Relaxed structures: P6/mmm YSi2(10-10) on P-4m2 Si3Ge(210) [diamond structure (310)]

6 cells of YSi2(10-10) on 2 of Si3Ge(210), with [1-213] along [001]; the film is strained by +1.7% and −3.6% in the plane and +1.8% along its normal. The learned potential PET-MAD placed the film on the substrate, for up to three pairs of terminations. DFT then relaxed up to 6 Å on each side of the interface, with the rest of the substrate held and the rest of the film rigid, and the same atoms of each slab alone.

The interface (26 Ge, 12 H, 126 Si and 24 Y atoms), relaxed in r2SCAN+rVV10:
188
Lattice="5.496 0 0 0 17.2986 0 0 0 51.2" pbc="T T F"
H 2.479 3.709 6.888
H 2.479 12.359 6.888
H 4.026 5.462 7.32
H 4.026 14.111 7.32
H 0.542 6.645 7.775
H 0.542 15.294 7.775
H 1.049 2.549 7.858
H 1.049 11.198 7.858
H 4.925 0.759 7.97
Si 2.993 4.599 7.958
H 4.925 9.408 7.97
Si 2.993 13.249 7.958
H 3.539 8.232 8.659
H 3.539 16.881 8.659
Ge 0.106 1.829 8.812
Ge 0.106 10.479 8.812
Si 1.391 6.06 8.854
Si 1.391 14.709 8.854
Si 4.093 3.449 9.687
Si 4.093 12.098 9.687
Si 2.689 7.753 9.781
Si 2.689 16.402 9.781
Si 1.395 0.883 10.574
Ge 0 5.164 10.566
Si 1.395 9.532 10.574
Ge 0 13.814 10.566
Si 2.749 2.6 11.426
Si 4.098 6.901 11.448
Si 2.749 11.25 11.426
Si 4.098 15.55 11.448
Ge 5.485 0.002 12.295
Si 1.411 4.33 12.3
Ge 5.485 8.652 12.295
Si 1.411 12.979 12.3
Si 4.085 1.734 13.161
Si 2.752 6.053 13.174
Si 4.085 10.383 13.161
Si 2.752 14.702 13.174
Ge 0 3.46 14.028
Si 1.401 7.784 14.028
Ge 0 12.109 14.028
Si 1.401 16.434 14.028
Si 2.748 0.865 14.893
Si 4.095 5.19 14.893
Si 2.748 9.514 14.893
Si 4.095 13.839 14.893
Si 1.401 2.595 15.758
Ge 0 6.919 15.758
Si 1.401 11.244 15.758
Ge 0 15.569 15.758
Si 4.095 0 16.623
Si 2.748 4.325 16.623
Si 4.095 8.649 16.623
Si 2.748 12.974 16.623
Ge 0 1.73 17.488
Si 1.401 6.054 17.488
Ge 0 10.379 17.488
Si 1.401 14.704 17.488
Si 4.095 3.46 18.353
Si 2.748 7.784 18.353
Si 4.095 12.109 18.353
Si 2.748 16.434 18.353
Si 1.401 0.865 19.218
Ge 0 5.19 19.218
Si 1.401 9.514 19.218
Ge 0 13.839 19.218
Si 2.748 2.595 20.083
Si 4.095 6.919 20.083
Si 2.748 11.244 20.083
Si 4.095 15.569 20.083
Ge 0 0 20.948
Si 1.401 4.325 20.948
Ge 0 8.649 20.948
Si 1.401 12.974 20.948
Si 4.095 1.73 21.813
Si 2.748 6.054 21.813
Si 4.095 10.379 21.813
Si 2.748 14.704 21.813
Ge 0 3.46 22.678
Si 1.401 7.784 22.678
Ge 0 12.109 22.678
Si 1.401 16.434 22.678
Si 2.748 0.865 23.543
Si 4.095 5.19 23.543
Si 2.748 9.514 23.543
Si 4.095 13.839 23.543
Si 1.401 2.595 24.407
Ge 0 6.919 24.407
Si 1.401 11.244 24.407
Ge 0 15.569 24.407
Si 4.119 0.003 25.236
Si 2.686 13.011 25.244
Si 2.763 4.322 25.297
Si 4.103 8.646 25.277
Ge 5.493 1.755 26.113
Ge 5.489 10.39 26.148
Si 1.397 6.034 26.166
Si 1.326 14.693 26.219
Si 3.986 12.106 26.941
Si 2.776 16.427 26.926
Si 4.158 3.493 27.037
Si 2.773 7.736 26.999
Si 1.498 0.905 27.737
Si 1.427 9.473 27.85
Ge 0.093 5.169 28.006
Ge 5.342 13.76 27.965
Si 2.702 11.271 28.722
Si 2.894 2.525 28.758
Si 4.044 6.858 28.802
Si 3.956 15.587 28.776
Ge 0.241 17.085 29.386
Ge 5.454 8.643 29.552
Si 1.58 4.242 29.778
Si 0.875 12.468 29.776
Si 4.579 10.842 30.167
Si 4.337 1.469 30.385
Si 2.166 15.978 30.44
Si 2.977 5.98 30.762
Si 1.488 7.842 31.158
Si 0.271 3.063 31.404
Si 0.64 14.374 31.411
Si 3.169 11.897 31.739
Si 3.19 0.172 32.022
Y 3.133 3.083 32.742
Y 0.26 5.691 32.663
Y 0.469 0.213 32.806
Y 3.427 9.054 32.788
Y 3.454 14.612 32.8
Y 0.556 11.756 32.862
Si 0.659 8.61 33.285
Si 3.125 5.966 33.637
Si 0.447 2.965 33.8
Si 0.705 14.734 33.819
Si 3.284 11.69 34.049
Si 4.431 1.497 34.904
Si 1.819 4.542 34.933
Si 4.654 7.399 34.859
Si 1.731 10.085 34.924
Si 2.16 16.293 34.905
Si 4.785 13.247 34.997
Y 4.617 4.549 36.124
Y 1.906 7.366 36.111
Y 1.874 1.716 36.216
Y 1.983 13.263 36.222
Y 4.747 16.1 36.221
Y 4.639 10.32 36.262
Si 4.687 1.696 37.286
Si 1.939 4.579 37.286
Si 4.687 7.462 37.286
Si 1.939 10.345 37.286
Si 4.687 13.229 37.286
Si 1.939 16.112 37.286
Si 3.313 0.255 38.509
Si 0.565 3.138 38.509
Si 3.313 6.021 38.509
Si 0.565 8.904 38.509
Si 3.313 11.787 38.509
Si 0.565 14.67 38.509
Y 0.566 0.255 39.617
Y 3.314 3.139 39.617
Y 0.566 6.022 39.617
Y 3.314 8.905 39.617
Y 0.566 11.788 39.617
Y 3.314 14.671 39.617
Si 3.314 0.257 40.831
Si 0.566 3.14 40.831
Si 3.314 6.023 40.831
Si 0.566 8.906 40.831
Si 3.314 11.79 40.831
Si 0.566 14.673 40.831
Si 4.696 1.691 42.067
Si 1.948 4.574 42.067
Si 4.696 7.457 42.067
Si 1.948 10.341 42.067
Si 4.696 13.224 42.067
Si 1.948 16.107 42.067
Y 1.942 1.691 43.248
Y 4.69 4.574 43.248
Y 1.942 7.457 43.248
Y 4.69 10.34 43.248
Y 1.942 13.223 43.248
Y 4.69 16.106 43.248
Si 4.687 1.689 44.349
Si 1.939 4.572 44.349
Si 4.687 7.455 44.349
Si 1.939 10.338 44.349
Si 4.687 13.222 44.349
Si 1.939 16.105 44.349

The strained slab of P6/mmm YSi2(10-10) alone (48 Si and 24 Y atoms), relaxed in r2SCAN+rVV10:
72
Lattice="5.496 0 0 0 17.2986 0 0 0 25.92" pbc="T T F"
Si 3.29 0.195 6.558
Si 0.542 3.078 6.558
Si 3.29 5.961 6.558
Si 0.542 8.844 6.558
Si 3.29 11.727 6.558
Si 0.542 14.611 6.558
Y 0.542 0.196 7.697
Y 3.29 3.079 7.697
Y 0.542 5.962 7.697
Y 3.29 8.845 7.697
Y 0.542 11.728 7.697
Y 3.29 14.611 7.697
Si 3.289 0.197 8.831
Si 0.541 3.08 8.831
Si 3.289 5.963 8.831
Si 0.541 8.846 8.831
Si 3.289 11.729 8.831
Si 0.541 14.613 8.831
Si 4.666 1.635 10.045
Si 1.918 4.518 10.045
Si 4.666 7.402 10.045
Si 1.918 10.285 10.045
Si 4.666 13.168 10.045
Si 1.918 16.051 10.045
Y 1.918 1.637 11.255
Y 4.666 4.52 11.255
Y 1.918 7.403 11.255
Y 4.666 10.286 11.255
Y 1.918 13.17 11.255
Y 4.666 16.053 11.255
Si 4.666 1.638 12.35
Si 1.918 4.521 12.35
Si 4.666 7.404 12.35
Si 1.918 10.287 12.35
Si 4.666 13.171 12.35
Si 1.918 16.054 12.35
Si 3.292 0.196 13.573
Si 0.543 3.079 13.573
Si 3.292 5.963 13.573
Si 0.543 8.846 13.573
Si 3.292 11.729 13.573
Si 0.543 14.612 13.573
Y 0.544 0.197 14.68
Y 3.292 3.08 14.68
Y 0.544 5.963 14.68
Y 3.292 8.847 14.68
Y 0.544 11.73 14.68
Y 3.292 14.613 14.68
Si 3.293 0.199 15.895
Si 0.545 3.082 15.895
Si 3.293 5.965 15.895
Si 0.545 8.848 15.895
Si 3.293 11.731 15.895
Si 0.545 14.614 15.895
Si 4.674 1.633 17.131
Si 1.926 4.516 17.131
Si 4.674 7.399 17.131
Si 1.926 10.283 17.131
Si 4.674 13.166 17.131
Si 1.926 16.049 17.131
Y 1.92 1.633 18.311
Y 4.668 4.516 18.311
Y 1.92 7.399 18.311
Y 4.668 10.282 18.311
Y 1.92 13.165 18.311
Y 4.668 16.048 18.311
Si 4.666 1.631 19.413
Si 1.918 4.514 19.413
Si 4.666 7.397 19.413
Si 1.918 10.28 19.413
Si 4.666 13.163 19.413
Si 1.918 16.047 19.413
